Relaxed structures: Fm-3m Na2O(111) on P21/m Bi2In4S9(101)

6 cells of Na2O(111) on 1 of Bi2In4S9(101), with [10-1] along [010]; the film is strained by +1.6% and +1.5% in the plane and −0.9% along its normal. The learned potential PET-MAD placed the film on the substrate, for up to three pairs of terminations. DFT then relaxed up to 6 Å on each side of the interface, with the rest of the substrate held and the rest of the film rigid, and the same atoms of each slab alone.

The interface (12 Bi, 24 In, 72 Na, 36 O and 54 S atoms), relaxed in r2SCAN+rVV10:
198
Lattice="3.9248 0 0 0 20.365 0 0 0 60.48" pbc="T T F"
Bi 1.002 9.015 7.575
S 2.965 10.296 8.669
S 2.941 0.693 9.093
S 1.013 7.141 9.228
S 2.94 14.178 9.181
S 0.971 17.403 9.327
In 0.978 19.785 9.896
Bi 0.978 12.884 10.499
In 2.932 16.349 10.597
S 0.979 3.593 10.742
In 2.959 8.151 10.84
In 2.94 2.071 11.392
S 0.992 9.54 11.661
S 0.979 14.905 12.062
S 0.98 0.344 12.206
S 2.948 6.341 12.554
S 2.944 12.096 12.6
S 2.943 17.48 12.858
In 0.981 4.58 13.079
S 2.944 3.056 13.833
In 0.981 18.754 13.865
In 0.981 10.615 13.956
Bi 2.944 14.169 14.14
In 2.944 7.15 14.994
S 2.944 9.582 15.243
S 2.944 20.077 15.25
S 0.981 12.778 15.395
S 0.981 5.741 15.543
S 0.981 17.09 15.909
Bi 0.981 1.898 16.206
Bi 2.944 18.334 17.249
S 2.944 3.141 17.546
S 2.944 14.491 17.913
S 2.944 7.454 18.06
S 0.981 0.154 18.205
S 0.981 10.65 18.213
In 0.981 13.081 18.461
Bi 0.981 6.063 19.316
In 2.944 9.617 19.499
In 2.944 1.478 19.591
S 0.981 17.175 19.623
In 2.944 15.572 20.37
S 0.981 2.764 20.554
S 0.981 8.127 20.877
S 0.981 13.865 20.92
S 2.944 5.36 21.429
S 2.944 19.988 21.386
S 2.944 10.723 21.752
In 0.981 18.281 21.936
In 0.981 12.01 22.715
S 2.944 16.677 22.683
In 0.981 3.871 22.807
Bi 2.944 7.425 22.99
In 2.944 0.406 23.845
S 2.944 2.838 24.093
S 2.944 13.333 24.101
S 0.981 6.034 24.246
S 0.981 19.362 24.393
S 0.981 10.347 24.76
Bi 0.981 15.519 25.057
Bi 2.944 11.59 26.099
S 2.944 16.762 26.397
S 2.944 7.747 26.763
S 2.944 0.71 26.911
S 0.981 3.906 27.063
S 0.981 13.776 27.056
In 0.981 6.337 27.312
Bi 0.981 19.684 28.166
In 2.944 2.873 28.35
In 2.944 15.099 28.441
S 0.981 10.431 28.473
In 2.944 8.918 29.192
S 0.981 16.251 29.523
S 0.982 1.42 29.721
S 0.981 7.199 29.705
S 2.944 13.078 30.085
S 2.944 18.959 30.252
S 2.945 4.011 30.71
In 0.982 11.375 30.916
In 0.983 5.386 31.332
S 2.944 9.842 31.6
In 0.982 17.557 31.653
Bi 2.943 0.698 31.919
In 2.944 14.077 32.324
S 2.944 16.414 32.978
S 0.982 12.795 33.223
S 0.983 19.574 33.168
S 0.984 2.469 33.528
S 0.985 6.37 33.555
Bi 2.944 4.284 34.108
Na 2.948 7.918 34.926
Na 0.986 10.488 35.559
Na 0.988 16.794 35.572
Na 2.96 19.943 35.554
Na 2.949 13.515 35.685
Na 0.979 2.838 36.204
O 2.941 4.221 36.212
O 0.986 8.164 36.336
O 2.948 11.341 36.558
O 0.987 14.625 36.568
O 2.95 17.907 36.592
O 0.977 0.755 36.807
Na 0.985 5.919 36.804
Na 2.948 9.158 37.268
Na 0.986 12.44 37.335
Na 2.949 15.722 37.28
Na 0.988 18.945 37.348
Na 2.939 1.459 37.512
Na 2.945 4.385 38.666
Na 0.984 7.899 38.744
Na 2.947 11.279 38.892
Na 0.986 14.635 38.892
Na 2.949 17.927 38.906
Na 0.98 0.915 39.108
O 0.983 5.54 39.392
O 2.947 8.941 39.633
O 2.943 2.148 39.681
O 0.985 12.345 39.696
O 2.948 15.72 39.702
O 0.985 19.073 39.747
Na 2.946 6.678 40.304
Na 0.982 3.325 40.38
Na 0.984 10.079 40.422
Na 2.947 13.482 40.447
Na 0.985 16.83 40.463
Na 2.945 20.141 40.495
Na 2.946 2.141 42.018
Na 0.984 5.535 42.018
Na 2.946 8.929 42.018
Na 0.984 12.323 42.018
Na 2.946 15.717 42.018
Na 0.984 19.112 42.018
O 0.984 3.274 42.794
O 2.946 6.668 42.794
O 0.984 10.062 42.794
O 2.946 13.456 42.794
O 0.984 16.85 42.794
O 2.946 20.244 42.794
Na 0.984 1.01 43.568
Na 2.946 4.404 43.568
Na 0.984 7.798 43.568
Na 2.946 11.193 43.568
Na 0.984 14.587 43.568
Na 2.946 17.981 43.568
Na 0.984 3.272 45.142
Na 2.946 6.666 45.142
Na 0.984 10.06 45.142
Na 2.946 13.455 45.142
Na 0.984 16.849 45.142
Na 2.946 20.243 45.142
O 0.984 1.011 45.918
O 2.946 4.405 45.918
O 0.984 7.799 45.918
O 2.946 11.193 45.918
O 0.984 14.588 45.918
O 2.946 17.982 45.918
Na 2.946 2.142 46.692
Na 0.984 5.536 46.692
Na 2.946 8.93 46.692
Na 0.984 12.324 46.692
Na 2.946 15.718 46.692
Na 0.984 19.112 46.692
Na 0.984 1.009 48.265
Na 2.946 4.404 48.265
Na 0.984 7.798 48.265
Na 2.946 11.192 48.265
Na 0.984 14.586 48.265
Na 2.946 17.98 48.265
O 2.949 2.142 49.038
O 0.987 5.536 49.038
O 2.949 8.93 49.038
O 0.987 12.325 49.038
O 2.949 15.719 49.038
O 0.987 19.113 49.038
Na 0.982 3.273 49.8
Na 2.945 6.667 49.8
Na 0.982 10.061 49.8
Na 2.945 13.455 49.8
Na 0.982 16.85 49.8
Na 2.945 20.244 49.8
Na 2.948 2.145 51.373
Na 0.986 5.539 51.373
Na 2.948 8.933 51.373
Na 0.986 12.327 51.373
Na 2.948 15.721 51.373
Na 0.986 19.116 51.373
O 0.985 3.277 52.165
O 2.947 6.671 52.165
O 0.985 10.066 52.165
O 2.947 13.46 52.165
O 0.985 16.854 52.165
O 2.947 20.248 52.165
Na 0.984 1.012 52.967
Na 2.946 4.407 52.967
Na 0.984 7.801 52.967
Na 2.946 11.195 52.967
Na 0.984 14.589 52.967
Na 2.946 17.983 52.967

The strained slab of Fm-3m Na2O(111) alone (72 Na and 36 O atoms), relaxed in r2SCAN+rVV10:
108
Lattice="3.9248 0 0 0 20.365 0 0 0 30.24" pbc="T T F"
Na 0.984 3.279 6.501
Na 2.947 6.673 6.501
Na 0.984 10.067 6.501
Na 2.947 13.461 6.501
Na 0.984 16.855 6.501
Na 2.947 20.25 6.501
O 0.984 1.017 7.294
O 2.947 4.411 7.294
O 0.984 7.805 7.294
O 2.947 11.2 7.294
O 0.984 14.594 7.294
O 2.947 17.988 7.294
Na 2.946 2.149 8.071
Na 0.984 5.543 8.071
Na 2.946 8.937 8.071
Na 0.984 12.331 8.071
Na 2.946 15.726 8.071
Na 0.984 19.12 8.071
Na 0.982 1.019 9.649
Na 2.945 4.413 9.649
Na 0.982 7.807 9.649
Na 2.945 11.201 9.649
Na 0.982 14.595 9.649
Na 2.945 17.99 9.649
O 2.944 2.151 10.428
O 0.982 5.545 10.428
O 2.944 8.939 10.428
O 0.982 12.333 10.428
O 2.944 15.727 10.428
O 0.982 19.121 10.428
Na 0.982 3.283 11.201
Na 2.944 6.677 11.201
Na 0.982 10.071 11.201
Na 2.944 13.465 11.201
Na 0.982 16.859 11.201
Na 2.944 20.253 11.201
Na 2.942 2.152 12.777
Na 0.98 5.546 12.777
Na 2.942 8.941 12.777
Na 0.98 12.335 12.777
Na 2.942 15.729 12.777
Na 0.98 19.123 12.777
O 0.98 3.285 13.553
O 2.942 6.679 13.553
O 0.98 10.073 13.553
O 2.942 13.468 13.553
O 0.98 16.862 13.553
O 2.942 20.256 13.553
Na 0.98 1.022 14.328
Na 2.942 4.416 14.328
Na 0.98 7.81 14.328
Na 2.942 11.204 14.328
Na 0.98 14.598 14.328
Na 2.942 17.992 14.328
Na 0.98 3.284 15.901
Na 2.942 6.678 15.901
Na 0.98 10.072 15.901
Na 2.942 13.466 15.901
Na 0.98 16.86 15.901
Na 2.942 20.254 15.901
O 0.98 1.022 16.677
O 2.942 4.417 16.677
O 0.98 7.811 16.677
O 2.942 11.205 16.677
O 0.98 14.599 16.677
O 2.942 17.993 16.677
Na 2.942 2.153 17.451
Na 0.98 5.547 17.451
Na 2.942 8.941 17.451
Na 0.98 12.336 17.451
Na 2.942 15.73 17.451
Na 0.98 19.124 17.451
Na 0.98 1.021 19.024
Na 2.942 4.415 19.024
Na 0.98 7.809 19.024
Na 2.942 11.203 19.024
Na 0.98 14.598 19.024
Na 2.942 17.992 19.024
O 2.945 2.154 19.797
O 0.983 5.548 19.797
O 2.945 8.942 19.797
O 0.983 12.336 19.797
O 2.945 15.73 19.797
O 0.983 19.124 19.797
Na 0.978 3.284 20.559
Na 2.941 6.679 20.559
Na 0.978 10.073 20.559
Na 2.941 13.467 20.559
Na 0.978 16.861 20.559
Na 2.941 20.255 20.559
Na 2.945 2.156 22.133
Na 0.982 5.55 22.133
Na 2.945 8.944 22.133
Na 0.982 12.339 22.133
Na 2.945 15.733 22.133
Na 0.982 19.127 22.133
O 0.981 3.289 22.924
O 2.943 6.683 22.924
O 0.981 10.077 22.924
O 2.943 13.471 22.924
O 0.981 16.866 22.924
O 2.943 20.26 22.924
Na 0.98 1.024 23.727
Na 2.942 4.418 23.727
Na 0.98 7.812 23.727
Na 2.942 11.206 23.727
Na 0.98 14.601 23.727
Na 2.942 17.995 23.727
